Relaxed structures from a DFT study of gaseous LaCl3(SMe2); name: trichloro(dimethyl sulfide)lanthanum

They can include metastable forms and fragments. An ion may have rearranged or come apart. Learned potentials proposed many of the starting structures.

The neutral form of LaCl3(SMe2) (2 C, 3 Cl, 6 H, 1 La and 1 S atoms, singlet), relaxed in ωB97X-D3(BJ):
13
pbc="F F F"
La -1.187 -0.895 1.82
Cl 0.069 -3.19 1.925
Cl 0.111 1.258 2.591
Cl -3.626 -0.601 0.918
C -0.592 1.159 -1.155
S -0.145 -0.56 -0.864
C 1.604 -0.422 -0.456
H -0.323 1.783 -0.291
H -0.09 1.522 -2.062
H -1.68 1.183 -1.305
H 2.167 -0.113 -1.346
H 1.755 0.295 0.364
H 1.935 -1.421 -0.14

The cation of LaCl3(SMe2) (2 C, 3 Cl, 6 H, 1 La and 1 S atoms, charge +1, doublet), relaxed in ωB97X-D3(BJ):
13
pbc="F F F"
La -1.514 -1.178 2.42
Cl 0.419 -2.814 2.038
Cl -0.323 1.18 2.022
Cl -3.274 -1.185 0.562
C -0.683 0.982 -1.268
S -0.053 -0.324 -0.244
C 1.709 -0.106 -0.271
H -0.296 1.95 -0.922
H -0.363 0.783 -2.303
H -1.778 0.944 -1.195
H 2.06 -0.314 -1.294
H 1.965 0.92 0.025
H 2.131 -0.839 0.43

The anion of LaCl3(SMe2) (2 C, 3 Cl, 6 H, 1 La and 1 S atoms, charge -1, doublet), relaxed in ωB97X-D3(BJ):
13
pbc="F F F"
La -1.74 -0.753 1.565
Cl -0.277 -3.024 1.458
Cl -0.425 1.562 2.045
Cl -3.773 -1.031 3.308
C -0.235 1.156 -1.555
S -0.079 -0.532 -0.96
C 1.599 -0.461 -0.311
H -0.086 1.862 -0.726
H 0.486 1.346 -2.365
H -1.258 1.268 -1.94
H 2.32 -0.287 -1.125
H 1.675 0.33 0.449
H 1.793 -1.436 0.157

The neutral form of LaCl2(SMe2) (2 C, 2 Cl, 6 H, 1 La and 1 S atoms, doublet), relaxed in ωB97X-D3(BJ):
12
pbc="F F F"
La 2.155 0.683 0.823
Cl 1.469 -1.678 1.771
Cl 3.397 2.618 2.07
C -1.506 0.338 0.545
S -0.368 0.896 -0.74
C -0.036 -0.668 -1.581
H -1.05 -0.447 1.149
H -2.422 -0.023 0.076
H -1.737 1.2 1.17
H -0.951 -1.028 -2.05
H 0.708 -0.477 -2.356
H 0.341 -1.414 -0.878

The cation of LaCl2(SMe2) (2 C, 2 Cl, 6 H, 1 La and 1 S atoms, charge +1, singlet), relaxed in ωB97X-D3(BJ):
12
pbc="F F F"
La 2.535 0.055 0.803
Cl 1.293 -1.763 2.051
Cl 2.13 2.305 1.87
C -0.892 1.12 0.183
S 0.301 0.401 -0.968
C -0.398 -1.243 -1.231
H -0.966 0.518 1.089
H -1.857 1.172 -0.321
H -0.55 2.125 0.425
H -1.353 -1.129 -1.743
H 0.282 -1.798 -1.878
H -0.525 -1.762 -0.282

The anion of LaCl2(SMe2) (2 C, 2 Cl, 6 H, 1 La and 1 S atoms, charge -1, triplet), relaxed in ωB97X-D3(BJ):
12
pbc="F F F"
La 1.647 0.92 2.085
Cl 2.549 -1.14 3.562
Cl 3.329 2.924 1.44
C -1.89 0.187 -0.106
S -0.071 0.156 0.1
C 0.236 -0.774 -1.445
H -2.285 -0.832 -0.127
H -2.161 0.71 -1.027
H -2.287 0.72 0.755
H -0.138 -0.217 -2.307
H 1.315 -0.899 -1.528
H -0.245 -1.755 -1.402
